Relaxed structures: amorphous Hf79Si21 oxide

A learned potential made each cell by melting and quenching, and DFT then relaxed it at 0 K.

A cell of the glass, with its volume free (Hf26O66Si7), relaxed in r2SCAN+rVV10:
99
Lattice="10.7462 0 0 0 10.7462 0 0 0 10.7462" pbc="T T T"
Hf 10.618 4.651 0.079
O 7.604 1.273 0.198
O 4.562 7.834 0.163
Hf 10.581 7.866 0.234
O 1.814 7.99 0.229
O 5.819 3.599 0.54
Hf 3.213 3.977 0.537
Hf 6.573 7.444 0.811
Si 2.343 0.761 0.997
O 3.29 2.058 1.12
O 9.284 3.571 1.13
O 8.515 7.746 1.28
O 0.068 6.252 1.435
O 1.32 3.855 1.462
O 5.88 9.215 1.519
Hf 7.296 2.529 1.661
O 2.92 10.12 1.736
O 3.08 5.962 1.828
O 10.466 9.137 1.857
O 1.008 1.011 2.002
Hf 3.592 8.146 1.973
O 5.876 6.181 2.16
Hf 10.635 2.762 2.585
Si 9.09 8.592 2.603
O 6.086 1.286 2.748
O 8.849 1.799 2.855
Hf 1.391 5.98 2.938
O 8.083 9.776 2.92
O 1.845 8.008 3.098
O 6.525 3.821 3.215
Hf 1.192 9.99 3.256
Hf 6.166 10.014 3.363
Si 6.052 5.368 3.55
O 0.006 4.538 3.588
O 4.638 8.422 3.648
O 9.344 7.606 3.842
O 4.57 5.258 4.325
O 10.383 10.202 4.374
O 2.346 0.237 4.479
O 7.143 6.095 4.476
O 0.067 2.262 4.577
Hf 9.208 1.012 4.724
Hf 6.134 2.303 4.66
O 7.205 0.501 4.787
O 4.12 2.244 4.858
O 1.609 5.88 4.989
O 6.794 8.784 5.145
O 4.853 10.512 5.128
Si 3.565 0.802 5.314
O 8.016 2.762 5.34
Hf 8.259 7.372 5.532
Hf 0.415 4.129 5.598
Hf 4.659 8.335 5.725
O 6.014 4.069 5.943
O 2.752 8.521 5.938
Si 4.712 5.041 5.973
O 10.218 7.927 6.355
O 4.999 6.531 6.52
Hf 1.365 7.244 6.62
O 8.966 0.349 6.692
Hf 6.944 10.414 6.659
O 9.677 3.552 6.833
O 3.316 0.893 6.947
O 6.119 1.64 6.855
O 1.374 2.944 6.927
O 3.706 4.146 6.915
Hf 7.676 3.71 7.085
O 8.055 5.837 7.144
O 0.534 5.427 7.211
O 8.076 8.597 7.3
O 5.419 9.292 7.412
O 0.712 0.373 7.509
Hf 10.046 9.554 7.726
O 2.705 6.386 7.947
Hf 10.434 2.063 8.012
Hf 4.549 2.277 8.007
Hf 2.03 4.42 8.213
O 1.138 8.741 8.179
Hf 2.382 10.438 8.447
O 8.345 2.434 8.618
O 6.018 3.756 8.623
O 7.064 0.009 8.768
Hf 8.235 7.051 8.782
O 3.537 8.852 8.938
O 4.422 0.634 9.194
O 9.653 0.475 9.274
O 3.258 3.148 9.375
O 0.388 3.338 9.358
O 9.517 8.577 9.413
Hf 5.35 9.581 9.412
Si 8.133 1.021 9.465
O 6.815 8.184 9.663
O 9.787 6.172 9.82
Hf 3.082 7.008 9.789
Si 5.898 4.612 10.015
O 4.443 5.367 10.117
O 7.073 5.74 10.114
O 1.868 0.384 10.237
O 1.869 5.268 10.154

A cell of the glass, with its volume free (Hf26O66Si7), relaxed in r2SCAN+rVV10:
99
Lattice="10.532 0 0 0 10.532 0 0 0 10.532" pbc="T T T"
Hf 6.989 4.237 0.06
Si 9.832 1.578 0.377
O 7.762 0.106 0.459
O 3.033 0.271 0.503
O 7.367 7.734 0.479
O 3.892 3.02 0.802
O 5.403 5.325 1.025
O 6.442 2.565 1.059
O 5.296 9.703 1.056
O 10.358 0.241 1.186
Hf 8.876 9.216 1.245
Hf 4.898 1.22 1.295
O 8.995 2.566 1.272
O 2.833 5.091 1.344
O 9.867 7.375 1.348
O 3.677 7.627 1.588
Si 4.259 4.375 1.71
Hf 5.839 7.922 1.843
O 1.374 2.8 1.891
Hf 1.768 0.751 2.006
O 7.415 4.439 2.579
O 0.491 5.242 2.619
O 7.308 9.044 2.749
O 1.757 9.141 2.718
Hf 7.635 2.449 2.814
O 3.55 1.022 2.932
O 6.01 1.19 3.014
Si 3.041 8.195 2.954
Si 0.811 3.752 3.103
Hf 10.038 6.774 3.242
O 4.635 4.063 3.261
O 9.573 9.053 3.311
O 4.366 9.003 3.523
O 5.832 6.907 3.681
O 8.661 0.776 3.811
O 9.936 3.202 3.753
O 0.95 0.833 3.889
O 2.884 7.026 4.041
Si 8.099 9.675 4.104
O 2.007 3.763 4.199
Hf 6.782 5.159 4.326
O 8.526 6.206 4.315
Hf 4.822 0.312 4.42
Hf 0.715 9.444 4.643
O 6.942 3.083 4.829
O 6.784 10.368 4.903
O 0.205 7.455 4.956
Hf 10.032 1.711 5.104
Hf 3.73 3.683 5.072
Hf 4.425 7.522 5.267
O 4.902 5.419 5.54
O 8.246 8.609 5.482
O 2.398 9.218 5.624
O 3.998 1.72 5.662
O 4.883 9.385 5.953
O 10.275 10.473 5.985
Hf 9.202 6.672 6.3
O 0.99 2.641 6.361
O 7.676 5.078 6.351
O 0.055 5.255 6.4
O 2.725 4.572 6.669
Hf 6.749 9.439 6.717
O 9.083 2.282 6.897
Hf 7.264 3.172 6.9
Si 1.155 4.217 6.913
O 6.154 7.41 7.042
O 3.449 7.159 7.12
O 5.109 3.48 7.214
O 6.367 1.046 7.256
O 0.14 8.1 7.507
Hf 2.19 8.742 7.54
Hf 4.605 5.432 7.66
Hf 4.289 1.602 7.819
O 8.482 9.898 7.95
O 3.499 10.242 8.018
Hf 0.373 1.84 8.211
O 8.631 6.858 8.322
Si 9.956 9.337 8.362
O 0.735 10.351 8.362
O 0.762 3.919 8.487
O 2.689 2.334 8.713
O 6.184 9.401 8.817
O 7.192 2.914 8.997
O 6.193 5.408 8.981
Hf 6.753 7.366 9.053
Hf 7.245 0.788 9.199
O 3.463 5.001 9.258
O 9.26 1.365 9.383
O 2.466 8.337 9.564
O 5.161 1.053 9.662
Hf 4.206 9.552 9.837
O 4.85 7.517 9.898
O 9.751 8.739 9.871
Hf 9.888 6.573 10.027
O 1.166 5.806 10.144
O 0.722 2.144 10.262
Hf 2.092 3.698 10.253
O 8.711 5.129 10.498
Hf 3.062 6.599 10.452

A cell of the glass, with its volume free (Hf26O66Si7), relaxed in r2SCAN+rVV10:
99
Lattice="10.6353 0 0 0 10.6353 0 0 0 10.6353" pbc="T T T"
O 4.53 8.895 0.064
Hf 0.908 0.668 0.183
Hf 7.226 1.298 0.549
O 6.502 5.467 0.537
Hf 4.72 6.589 0.509
O 6.906 9.824 0.497
O 1.216 4.833 0.702
O 8.617 2.87 0.852
O 9.109 5.416 0.955
O 5.11 0.822 1.191
Si 4.623 2.401 1.229
O 0.582 2.53 1.198
Hf 1.196 6.851 1.154
O 2.392 10.446 1.228
Hf 8.964 9.349 1.295
O 0.201 8.521 1.41
O 6.134 2.969 1.538
O 3.574 5.457 1.815
Hf 7.524 4.481 2.032
Hf 4.424 9.655 2.006
O 10.528 0.18 2.089
O 3.369 2.676 2.154
O 5.082 7.601 2.298
O 7.979 0.669 2.368
O 2.562 8.025 2.434
Hf 9.69 2.031 2.521
Hf 1.848 3.932 2.455
O 8.063 8.113 2.503
Hf 1.362 9.652 2.867
O 0.903 5.986 3.036
O 6.747 5.711 3.327
O 8.712 3.55 3.446
O 5.928 9.71 3.432
Hf 3.493 6.553 3.54
O 3.321 10.281 3.609
O 0.511 2.957 3.679
Hf 6.671 7.605 3.833
O 10.523 8.689 4.014
O 2.829 4.681 4.153
Hf 7.215 0.315 4.32
O 6.371 2.05 4.498
O 1.254 0.045 4.734
O 9.241 1.117 4.695
Hf 0.234 6.894 4.801
O 4.705 7.479 4.862
Si 2.866 0.266 5.058
O 2.163 7.186 5.085
O 8.105 9.249 5.129
O 3.302 1.773 5.289
Hf 9.826 3.257 5.324
O 5.159 4.15 5.5
Si 6.319 3.076 5.743
O 9.843 5.357 5.693
Hf 10.123 10.017 5.671
Hf 3.257 3.693 5.823
O 7.33 6.943 5.775
O 7.779 3.801 5.878
O 1.163 3.468 6.105
O 3.313 9.882 6.23
O 6.502 10.599 6.432
Hf 3.416 7.947 6.481
O 10.529 8.112 6.477
Hf 8.175 5.47 6.988
O 3.513 5.613 7.037
Hf 7.256 8.634 6.962
O 0.366 0.56 7.139
O 5.996 2.297 7.12
O 9.59 2.537 7.23
O 5.16 7.511 7.497
O 8.921 9.741 7.551
Si 6.102 0.803 7.834
Hf 1.06 2.434 7.814
O 3.205 2.967 7.817
O 6.369 5.188 7.825
Si 4.959 5.904 7.864
O 1.944 7.629 7.919
O 8.456 7.254 8.071
O 4.647 0.808 8.596
Hf 9.287 0.829 8.556
Hf 10.405 8.243 8.575
O 6.283 9.668 8.56
O 0.986 4.295 8.778
Hf 2.184 5.937 8.947
O 7.277 1.266 8.999
Si 3.694 2.012 9.044
O 8.859 4.862 8.963
O 4.276 5.623 9.324
O 2.24 1.409 9.433
O 0.279 9.974 9.411
O 10.509 2.135 9.503
O 0.35 6.69 9.763
O 6.328 7.481 9.914
Si 6.003 9.054 10.026
Hf 8.062 6.382 10.097
O 4.322 2.817 10.303
O 8.95 8.205 10.28
Hf 10.235 4.034 10.355
O 9.075 0.451 10.631
O 2.747 7.032 10.561

A cell of the glass, with its volume free (Hf26O66Si7), relaxed in r2SCAN+rVV10:
99
Lattice="10.8026 0 0 0 10.8026 0 0 0 10.8026" pbc="T T T"
Hf 6.49 3.05 0.219
O 1.286 1.415 0.282
Hf 9.255 4.479 0.322
Hf 9.616 8.171 0.449
Si 1.069 10.638 0.523
Hf 5.048 10.59 0.489
O 1.985 9.239 0.659
O 10.277 10.134 0.778
Hf 6.71 6.768 0.854
Hf 1.345 3.225 0.996
O 6.457 1.178 1.078
O 4.82 6.302 1.106
O 2.627 4.693 1.158
O 7.513 8.61 1.222
O 5.021 3.699 1.327
O 8.859 6.297 1.267
O 3.594 0.383 1.552
O 7.945 3.233 1.631
Si 4.098 4.977 1.677
O 5.034 9.006 1.665
O 10.41 3.759 1.816
O 1.237 10.682 2.381
Hf 3.079 9.309 2.464
O 9.82 8.249 2.602
O 2.315 7.498 2.729
Hf 10.031 10.254 2.833
Hf 7.501 1.613 2.946
O 1.507 2.574 2.948
O 6.895 6.741 2.991
Hf 6.526 9.106 3.126
O 8.071 10.387 3.129
O 9.679 1.53 3.18
O 3.938 5.269 3.32
O 0.151 5.675 3.356
Hf 9.157 6.481 3.497
O 5.772 0.16 3.559
Hf 10.619 3.566 3.825
O 6.06 2.725 3.99
O 4.593 8.331 4.003
Hf 2 6.184 4.13
Hf 1.587 0.995 4.156
O 8.767 4.401 4.35
Hf 5.335 6.379 4.314
O 2.93 10.263 4.314
O 0.078 10.296 4.686
Hf 4.86 1.246 4.995
O 1.401 4.331 4.971
O 6.806 8.207 5.047
O 7.984 1.658 5.102
O 9.641 7.297 5.184
O 3 1.948 5.291
O 1.62 7.909 5.301
O 0.248 2.091 5.416
Hf 7.221 3.559 5.52
O 6.236 5.252 5.569
O 3.657 6.48 5.584
Hf 3.487 8.732 5.694
Hf 9.529 0.702 5.93
O 4.803 10.348 6.126
O 8.802 9.542 6.167
Hf 10.775 8.536 6.258
Si 7.64 8.423 6.401
O 5.68 2.36 6.562
Hf 1.66 3.306 6.751
O 8.025 7.079 7.191
O 0.115 10.434 7.16
O 8.021 4.012 7.425
O 1.767 5.244 7.378
O 4.198 8.027 7.484
O 9.137 1.62 7.602
O 3.627 3.628 7.594
O 6.785 9.167 7.633
O 2.543 9.842 7.603
Hf 3.704 5.957 7.682
O 10.609 3.837 7.818
O 1.603 1.662 7.922
O 0.613 7.721 7.939
Si 4.819 2.554 7.978
Si 1.355 0.113 8.075
Hf 4.806 9.978 8.148
Si 9.196 3.099 8.205
O 5.478 5.517 8.279
O 4.317 1.08 8.435
Hf 7.39 5.74 8.506
Hf 0.517 5.806 8.913
O 5.785 2.972 9.184
Si 7.326 8.991 9.233
O 2.665 6.526 9.326
O 9.302 5.791 9.379
Hf 2.105 8.435 9.541
O 8.877 8.997 9.539
O 1.045 10.318 9.57
O 6.777 7.504 9.696
O 6.363 10.224 9.665
O 8.722 3.042 9.769
O 3.919 9.44 9.886
O 0.434 4.387 10.378
O 0.443 7.394 10.44
O 7.14 5.036 10.595
